Relaxed structures from a DFT study of Os on Ir's site at the coherent twin boundary on (111) in Ir (Fm-3m)

They can include metastable forms and reference structures, such as a clean host or a free molecule. Learned potentials proposed many of the starting structures, and made any amorphous part.

A guest at one site (Ir191Os), relaxed in r2SCAN:
192
Lattice="8.1569 -4.7094 0 0 9.4187 0 0 0 35.5277" pbc="T T T"
Ir 4.078 -2.355 -0.003
Ir 6.805 -2.367 -0.003
Os 0 0 -0.003
Ir 2.705 0 -0.003
Ir 5.438 0 -0.003
Ir 1.352 2.342 -0.003
Ir 4.078 2.355 -0.003
Ir 6.805 2.367 -0.003
Ir 0 4.709 -0.003
Ir 2.719 4.709 -0.003
Ir 5.452 4.709 -0.003
Ir 1.352 7.076 -0.003
Ir 5.434 -3.138 2.218
Ir 1.352 -0.781 2.205
Ir 4.077 -0.785 2.215
Ir 6.798 -0.786 2.215
Ir 0 1.561 2.205
Ir 2.723 1.572 2.218
Ir 5.438 1.571 2.215
Ir 1.359 3.924 2.215
Ir 4.079 3.924 2.215
Ir 6.805 3.929 2.205
Ir 0 6.275 2.218
Ir 2.719 6.28 2.215
Ir 6.799 -3.925 4.437
Ir 2.723 -1.572 4.447
Ir 5.438 -1.57 4.439
Ir 1.358 0.784 4.437
Ir 4.078 0.785 4.439
Ir 6.798 0.786 4.439
Ir 0 3.144 4.447
Ir 2.718 3.139 4.439
Ir 5.434 3.137 4.447
Ir 1.359 5.495 4.439
Ir 4.079 5.494 4.439
Ir 0 7.85 4.437
Ir 6.798 -2.355 6.648
Ir 0 0 6.647
Ir 2.719 0 6.648
Ir 5.438 0 6.648
Ir 1.359 2.354 6.648
Ir 6.797 2.355 6.648
Ir 2.719 4.709 6.648
Ir 5.438 4.709 6.648
Ir 1.359 7.064 6.648
Ir 4.08 -2.355 6.65
Ir 4.077 2.354 6.65
Ir 0 4.711 6.65
Ir 5.437 -3.139 8.877
Ir 1.359 -0.785 8.878
Ir 4.078 -0.785 8.879
Ir 6.798 -0.785 8.879
Ir 0 1.57 8.878
Ir 2.72 1.57 8.877
Ir 5.438 1.57 8.879
Ir 1.359 3.924 8.879
Ir 4.079 3.924 8.879
Ir 6.798 3.925 8.878
Ir 0 6.278 8.877
Ir 2.719 6.28 8.879
Ir 4.078 -2.354 11.108
Ir 6.797 -2.355 11.107
Ir 0 0 11.107
Ir 2.719 0 11.107
Ir 5.438 0 11.108
Ir 1.36 2.355 11.107
Ir 4.079 2.355 11.108
Ir 6.798 2.355 11.107
Ir 0 4.709 11.108
Ir 2.719 4.709 11.108
Ir 5.438 4.709 11.107
Ir 1.359 7.064 11.107
Ir 6.797 -3.924 13.316
Ir 2.719 -1.57 13.317
Ir 5.438 -1.57 13.316
Ir 1.36 0.785 13.316
Ir 4.078 0.785 13.316
Ir 6.797 0.785 13.316
Ir 0 3.14 13.317
Ir 2.719 3.14 13.316
Ir 5.438 3.14 13.317
Ir 1.359 5.494 13.316
Ir 4.078 5.494 13.316
Ir 0 7.849 13.316
Ir 5.438 -3.14 15.54
Ir 1.359 -0.785 15.54
Ir 4.078 -0.785 15.54
Ir 6.797 -0.785 15.54
Ir 0 1.57 15.54
Ir 2.719 1.57 15.54
Ir 5.438 1.57 15.54
Ir 1.359 3.924 15.54
Ir 4.078 3.924 15.54
Ir 6.797 3.925 15.54
Ir 0 6.279 15.54
Ir 2.719 6.279 15.54
Ir 4.078 -2.355 17.76
Ir 6.797 -2.355 17.76
Ir 0 0 17.76
Ir 2.719 0 17.76
Ir 5.438 0 17.76
Ir 1.36 2.355 17.76
Ir 4.078 2.355 17.76
Ir 6.797 2.355 17.76
Ir 0 4.709 17.76
Ir 2.719 4.709 17.76
Ir 5.438 4.709 17.76
Ir 1.36 7.064 17.76
Ir 6.797 -3.925 19.981
Ir 2.719 -1.57 19.981
Ir 5.438 -1.57 19.981
Ir 1.359 0.785 19.981
Ir 4.078 0.785 19.981
Ir 6.797 0.785 19.981
Ir 0 3.139 19.981
Ir 2.719 3.14 19.981
Ir 5.438 3.14 19.981
Ir 1.359 5.494 19.981
Ir 4.078 5.494 19.981
Ir 0 7.849 19.981
Ir 5.438 -3.14 22.203
Ir 1.36 -0.785 22.204
Ir 4.078 -0.785 22.204
Ir 6.797 -0.785 22.204
Ir 0 1.57 22.204
Ir 2.719 1.57 22.203
Ir 5.438 1.57 22.204
Ir 1.359 3.925 22.204
Ir 4.078 3.924 22.204
Ir 6.797 3.924 22.204
Ir 0 6.279 22.203
Ir 2.719 6.279 22.204
Ir 4.079 -2.355 24.412
Ir 6.798 -2.355 24.413
Ir 0 0 24.413
Ir 2.719 0 24.413
Ir 5.438 0 24.413
Ir 1.359 2.355 24.413
Ir 4.078 2.354 24.412
Ir 6.797 2.355 24.413
Ir 0 4.71 24.412
Ir 2.719 4.709 24.413
Ir 5.438 4.709 24.413
Ir 1.36 7.064 24.413
Ir 6.798 -3.925 26.643
Ir 2.72 -1.57 26.644
Ir 5.438 -1.57 26.642
Ir 1.359 0.785 26.643
Ir 4.078 0.785 26.642
Ir 6.798 0.785 26.642
Ir 0 3.141 26.644
Ir 2.719 3.139 26.642
Ir 5.437 3.139 26.644
Ir 1.359 5.494 26.642
Ir 4.079 5.495 26.642
Ir 0 7.849 26.643
Ir 4.077 -2.354 28.871
Ir 6.797 -2.355 28.872
Ir 0 0 28.874
Ir 2.719 0 28.872
Ir 5.438 0 28.872
Ir 1.359 2.354 28.872
Ir 4.08 2.355 28.871
Ir 6.798 2.355 28.872
Ir 0 4.708 28.871
Ir 2.719 4.709 28.872
Ir 5.438 4.709 28.872
Ir 1.359 7.064 28.872
Ir 5.434 -3.137 31.074
Ir 1.358 -0.784 31.084
Ir 4.078 -0.785 31.082
Ir 6.798 -0.786 31.082
Ir 0 1.568 31.084
Ir 2.723 1.572 31.074
Ir 5.438 1.57 31.082
Ir 1.359 3.924 31.082
Ir 4.079 3.925 31.082
Ir 6.799 3.925 31.084
Ir 0 6.275 31.074
Ir 2.718 6.28 31.082
Ir 6.805 -3.929 33.316
Ir 2.723 -1.572 33.302
Ir 5.438 -1.571 33.305
Ir 1.352 0.781 33.316
Ir 4.077 0.785 33.305
Ir 6.798 0.786 33.305
Ir 0 3.144 33.302
Ir 2.719 3.139 33.305
Ir 5.434 3.138 33.302
Ir 1.359 5.495 33.305
Ir 4.079 5.494 33.305
Ir 0 7.857 33.316
